Relaxed structures: Fe(110) on MoN(10−11) (δ-MoN structure)

The metal film is strained to fit the substrate, and the learned potential PET-MAD placed it. DFT then relaxed the substrate's upper half and the film's two nearest planes, with the rest of the film rigid.

The substrate's slab alone (48 Mo and 48 N atoms), relaxed in r2SCAN+rVV10:
96
Lattice="-5.9881 -5.3475 0 10.0684 -5.3475 0 0 0 28.398" pbc="T T F"
N -0.95 -6.489 5.5
N 7.078 -6.489 5.5
N -1.985 -3.821 5.521
N 6.043 -3.822 5.521
Mo 2.14 -8.374 5.948
Mo 0.099 -3.026 5.948
Mo 6.252 -8.326 5.959
N 4.111 -7.619 6.036
Mo -2.791 -5.67 5.96
Mo 1.103 -5.705 5.964
Mo 5.237 -5.67 5.96
Mo 9.131 -5.705 5.964
N -4.926 -4.945 6.04
N 3.102 -4.945 6.04
Mo 4.212 -2.978 5.959
N 2.071 -2.271 6.036
N 1.08 -7.266 7.401
N 0.043 -4.558 7.403
N 8.071 -4.558 7.403
N -0.96 -1.918 7.401
Mo 4.079 -9.185 7.502
Mo 3.047 -6.474 7.509
Mo 2.039 -3.837 7.502
Mo 1.007 -1.127 7.509
Mo -0.992 -6.511 7.583
Mo 7.036 -6.511 7.583
Mo -2.009 -3.823 7.6
Mo 6.019 -3.823 7.6
N 6.102 -8.398 8.037
N -2.943 -5.715 8.037
N 5.085 -5.715 8.037
N 4.062 -3.05 8.037
N 3.303 -7.934 9.15
N 1.263 -2.587 9.15
N -5.841 -5.287 9.165
N 2.187 -5.287 9.165
Mo 1.296 -7.289 9.602
Mo -3.779 -4.519 9.644
Mo 4.249 -4.519 9.644
Mo 0.192 -4.395 9.602
Mo 8.22 -4.395 9.602
Mo -0.744 -1.941 9.602
Mo 5.31 -7.163 9.653
Mo 3.27 -1.815 9.653
N -0.696 -6.391 9.768
N 7.332 -6.391 9.768
N -1.842 -3.765 9.885
N 6.187 -3.765 9.885
N 5.221 -8.723 11.138
N -3.869 -6.086 11.131
N 4.159 -6.086 11.131
N 3.18 -3.375 11.138
Mo 4.151 -10.607 11.299
Mo 3.187 -8.049 11.315
Mo -0.846 -7.898 11.313
Mo 7.182 -7.898 11.313
Mo -1.829 -5.373 11.308
Mo 6.199 -5.373 11.308
Mo 2.111 -5.26 11.299
Mo 1.147 -2.701 11.315
N 1.218 -7.205 11.769
N 0.134 -4.543 11.78
N 8.163 -4.543 11.78
N -0.822 -1.857 11.769
N -1.671 -6.769 12.942
N 6.357 -6.769 12.942
N -2.659 -4.082 12.884
N 5.369 -4.082 12.884
Mo -3.631 -5.939 13.35
Mo 4.397 -5.939 13.35
Mo 5.45 -8.694 13.352
Mo 0.367 -5.998 13.429
Mo 8.395 -5.998 13.429
Mo 3.41 -3.347 13.352
Mo 1.393 -8.662 13.453
N 3.386 -7.915 13.527
N -5.691 -5.229 13.521
N 2.337 -5.229 13.521
Mo -0.647 -3.315 13.453
N 1.346 -2.567 13.527
N 0.325 -7.534 14.899
N -0.691 -4.871 14.905
N 7.338 -4.871 14.905
N -1.715 -2.187 14.899
Mo 3.333 -9.447 14.982
Mo -1.816 -6.821 14.987
Mo 2.319 -6.787 14.968
Mo 6.212 -6.821 14.987
Mo -2.837 -4.157 14.987
Mo 5.192 -4.157 14.987
Mo 1.293 -4.1 14.982
Mo 0.279 -1.44 14.968
N 5.398 -8.672 15.435
N -3.66 -5.994 15.433
N 4.368 -5.994 15.433
N 3.358 -3.325 15.435

The strained film alone (60 Fe atoms), relaxed in r2SCAN+rVV10:
60
Lattice="-5.9881 -5.3475 0 10.0684 -5.3475 0 0 0 28.398" pbc="T T F"
Fe 3.909 -8.645 17.623
Fe 1.496 -7.932 17.623
Fe -0.917 -7.219 17.623
Fe 5.905 -6.862 17.623
Fe -3.33 -6.506 17.623
Fe 3.492 -6.149 17.623
Fe 1.079 -5.436 17.623
Fe 7.901 -5.08 17.623
Fe -1.334 -4.723 17.623
Fe 5.488 -4.367 17.623
Fe -3.747 -4.01 17.623
Fe 3.075 -3.654 17.623
Fe 0.662 -2.941 17.623
Fe -1.751 -2.228 17.623
Fe 0.245 -0.445 17.623
Fe 2.909 -9.535 19.661
Fe 4.905 -7.752 19.661
Fe 2.492 -7.039 19.661
Fe 0.079 -6.326 19.661
Fe 6.901 -5.97 19.661
Fe -2.334 -5.613 19.661
Fe 4.488 -5.257 19.661
Fe -4.746 -4.9 19.661
Fe 2.075 -4.544 19.661
Fe -0.338 -3.831 19.661
Fe 6.484 -3.474 19.661
Fe -2.75 -3.118 19.661
Fe 4.071 -2.761 19.661
Fe 1.659 -2.048 19.661
Fe -0.754 -1.335 19.661
Fe 3.915 -8.651 21.726
Fe 1.502 -7.938 21.726
Fe -0.91 -7.225 21.726
Fe 5.911 -6.869 21.726
Fe -3.323 -6.512 21.726
Fe 3.498 -6.156 21.726
Fe 1.086 -5.443 21.726
Fe 7.907 -5.086 21.726
Fe -1.327 -4.73 21.726
Fe 5.494 -4.373 21.726
Fe -3.74 -4.017 21.726
Fe 3.082 -3.66 21.726
Fe 0.669 -2.947 21.726
Fe -1.744 -2.234 21.726
Fe 0.252 -0.452 21.726
Fe 2.917 -9.543 23.745
Fe 4.913 -7.76 23.745
Fe 2.5 -7.047 23.745
Fe 0.088 -6.334 23.745
Fe 6.909 -5.977 23.745
Fe -2.325 -5.621 23.745
Fe 4.496 -5.265 23.745
Fe -4.738 -4.908 23.745
Fe 2.084 -4.551 23.745
Fe -0.329 -3.838 23.745
Fe 6.492 -3.482 23.745
Fe -2.742 -3.125 23.745
Fe 4.08 -2.769 23.745
Fe 1.667 -2.056 23.745
Fe -0.746 -1.343 23.745

The substrate's slab alone (48 Mo and 48 N atoms), relaxed in r2SCAN+rVV10:
96
Lattice="-5.9881 -5.3475 0 10.0684 -5.3475 0 0 0 28.398" pbc="T T F"
N -0.95 -6.489 5.5
N 7.078 -6.489 5.5
N -1.985 -3.821 5.521
N 6.043 -3.822 5.521
Mo 2.14 -8.374 5.948
Mo 0.099 -3.026 5.948
Mo 6.252 -8.326 5.959
N 4.111 -7.619 6.036
Mo -2.791 -5.67 5.96
Mo 1.103 -5.705 5.964
Mo 5.237 -5.67 5.96
Mo 9.131 -5.705 5.964
N -4.926 -4.945 6.04
N 3.102 -4.945 6.04
Mo 4.212 -2.978 5.959
N 2.071 -2.271 6.036
N 1.08 -7.266 7.401
N 0.043 -4.558 7.403
N 8.071 -4.558 7.403
N -0.96 -1.918 7.401
Mo 4.079 -9.185 7.502
Mo 3.047 -6.474 7.509
Mo 2.039 -3.837 7.502
Mo 1.007 -1.127 7.509
Mo -0.992 -6.511 7.583
Mo 7.036 -6.511 7.583
Mo -2.009 -3.823 7.6
Mo 6.019 -3.823 7.6
N 6.102 -8.398 8.037
N -2.943 -5.715 8.037
N 5.085 -5.715 8.037
N 4.062 -3.05 8.037
N 3.303 -7.934 9.15
N 1.263 -2.587 9.15
N -5.841 -5.287 9.165
N 2.187 -5.287 9.165
Mo 1.296 -7.289 9.602
Mo -3.779 -4.519 9.644
Mo 4.249 -4.519 9.644
Mo 0.192 -4.395 9.602
Mo 8.22 -4.395 9.602
Mo -0.744 -1.941 9.602
Mo 5.31 -7.163 9.653
Mo 3.27 -1.815 9.653
N -0.696 -6.391 9.768
N 7.332 -6.391 9.768
N -1.842 -3.765 9.885
N 6.187 -3.765 9.885
N 5.177 -8.736 11.124
N -3.822 -6.066 11.141
N 4.206 -6.066 11.141
N 3.137 -3.389 11.124
Mo -0.86 -7.909 11.308
Mo 3.14 -7.925 11.313
Mo 7.169 -7.909 11.307
Mo -5.879 -5.365 11.295
Mo -1.81 -5.372 11.313
Mo 2.149 -5.364 11.295
Mo 6.218 -5.371 11.313
Mo 1.1 -2.578 11.313
N 1.161 -7.22 11.781
N 0.19 -4.514 11.77
N 8.219 -4.513 11.771
N -0.88 -1.872 11.78
N -1.668 -6.762 12.941
N 6.361 -6.762 12.94
N -2.657 -4.08 12.881
N 5.372 -4.079 12.881
Mo 5.447 -8.691 13.345
Mo 3.406 -3.344 13.345
Mo 0.368 -5.975 13.437
Mo 8.397 -5.977 13.438
Mo -3.633 -5.933 13.351
Mo 4.396 -5.933 13.351
Mo 1.399 -8.658 13.457
N 3.38 -7.887 13.523
N -5.681 -5.241 13.513
N 2.347 -5.241 13.513
Mo -0.642 -3.312 13.457
N 1.339 -2.54 13.522
N 0.322 -7.528 14.897
N -0.695 -4.862 14.901
N 7.333 -4.862 14.899
N -1.719 -2.181 14.896
Mo 3.337 -9.432 14.98
Mo -1.815 -6.816 14.984
Mo 2.321 -6.782 14.991
Mo 6.212 -6.817 14.984
Mo -2.841 -4.146 14.986
Mo 1.298 -4.084 14.981
Mo 5.186 -4.145 14.986
Mo 0.281 -1.435 14.991
N 5.394 -8.663 15.429
N -3.657 -5.983 15.435
N 4.372 -5.982 15.436
N 3.353 -3.316 15.43
